Relaxed structures from a DFT study of the reaction Si-O + H2O → Si-OH + H-O of one molecule with one Si-O bond in densified amorphous SiO2

They can include metastable forms, forms that only their symmetry keeps from distorting, and reference structures, such as a clean host or a free molecule. Many lattices were held, and may come from another functional. Learned potentials proposed many of the starting structures, and made any amorphous part.

A cell of the film after the reaction (2 H, 81 O and 40 Si atoms), relaxed in r2SCAN+rVV10:
123
Lattice="11.6234 0.0906 0.259 0.0904 11.5433 0.0613 0.2577 0.0602 11.6599" pbc="T T T"
Si 0.634 8.555 0.181
O 5.433 3.902 0.579
O 4.164 7.011 0.701
O 9.696 5.78 0.959
O 8.401 1.223 1.099
O 1.115 3.278 1.093
O 6.889 9.17 1.21
Si 3.56 0.452 1.265
O 4.815 1.475 1.405
O 0.46 7.619 1.481
Si 4.882 3.041 1.844
O 4.03 10.552 1.913
O 2.292 1.084 2.061
O 9.646 3.34 2.187
Si 1.942 2.649 2.338
O 3.379 3.433 2.345
Si 9.351 4.955 2.316
Si 4.166 6.873 2.326
Si 9.154 1.821 2.4
O 9.107 9.827 2.467
O 7.785 5.148 2.642
Si 7.475 9.668 2.635
O 10.311 0.692 2.701
O 2.636 6.452 2.69
Si 1.385 7.483 2.816
O 5.271 5.86 2.883
O 1.975 8.987 2.897
O 4.448 8.309 3.05
O 5.889 3.355 3.068
Si 3.453 9.588 3.055
O 6.93 11.099 3.284
Si 6.413 4.859 3.449
Si 10.032 10.772 3.419
O 10.265 5.556 3.488
O 8.137 1.813 3.716
O 1.077 2.731 3.699
O 7.058 8.55 3.726
O 0.56 6.97 4.084
O 11.294 10.054 4.087
Si 7.638 0.393 4.399
O 3.332 10.493 4.37
O 9.086 11.102 4.698
H 8.645 3.269 4.845
Si 10.803 6.361 4.775
O 0.705 0.407 4.971
O 6.671 4.991 5.017
Si 0.772 2.01 5.132
O 9.822 7.573 5.231
Si 6.441 8.695 5.212
Si 0.21 10.469 5.283
O 8.886 3.999 5.449
O 5.515 9.982 5.495
O 5.636 7.38 5.659
Si 4.149 10.806 5.708
O 4.229 0.85 5.782
O 1.2 9.319 5.798
O 7.013 0.519 5.869
O 1.992 2.315 6.126
O 11.034 2.683 6.052
O 10.995 5.378 6.051
O 7.711 8.875 6.19
Si 7.679 4.83 6.342
O 4.337 3.344 6.401
O 3.21 7.812 6.384
Si 8.851 7.776 6.513
Si 3.475 2.001 6.632
O 10.757 10.689 6.723
Si 10.478 4.023 6.806
O 8.17 6.34 6.78
Si 4.649 7.326 6.937
Si 2.303 9.026 6.912
O 3.277 10.326 6.996
O 6.546 4.358 7.407
O 4.388 5.83 7.394
Si 7.113 0.163 7.465
Si 4.95 4.345 7.507
O 8.967 4.111 7.609
O 9.624 8.495 7.754
Si 9.919 10.097 7.955
O 8.585 11.019 8.009
O 6.902 1.649 8.085
O 5.239 8.253 8.134
O 6.018 10.768 8.133
O 3.386 1.552 8.2
O 11.281 4.055 8.26
O 1.695 8.62 8.348
H 8.946 4.365 8.546
O 0.961 6.078 8.619
O 4.396 3.805 8.93
Si 5.481 9.553 9.081
Si 1.654 7.339 9.337
O 10.78 10.224 9.308
Si 3.898 2.372 9.5
Si 11.514 5.089 9.47
Si 6.745 2.052 9.642
O 4.052 9.97 9.729
O 6.991 3.613 9.947
O 3.161 7.093 9.895
O 10.089 5.76 9.994
O 1.453 11.045 9.99
O 5.235 1.673 10.122
O 6.591 9.195 10.236
O 7.912 1.246 10.358
O 5.349 5.74 10.394
O 0.578 4.241 10.463
O 2.735 2.663 10.576
O 0.664 7.636 10.576
Si 11.492 10.892 10.591
Si 2.85 10.497 10.673
O 10.509 0.659 10.93
Si 6.435 4.705 11
Si 3.949 6.248 11.036
O 8.772 7.87 11.167
Si 8.931 0.531 11.345
Si 1.891 3.849 11.303
Si 9.174 6.285 11.262
O 8.67 10.505 11.298
O 3.38 0.207 11.409
O 7.757 5.524 11.366
Si 7.779 9.16 11.358
O 2.909 5.092 11.488
O 2.379 9.289 11.676
O 11.456 9.921 11.919
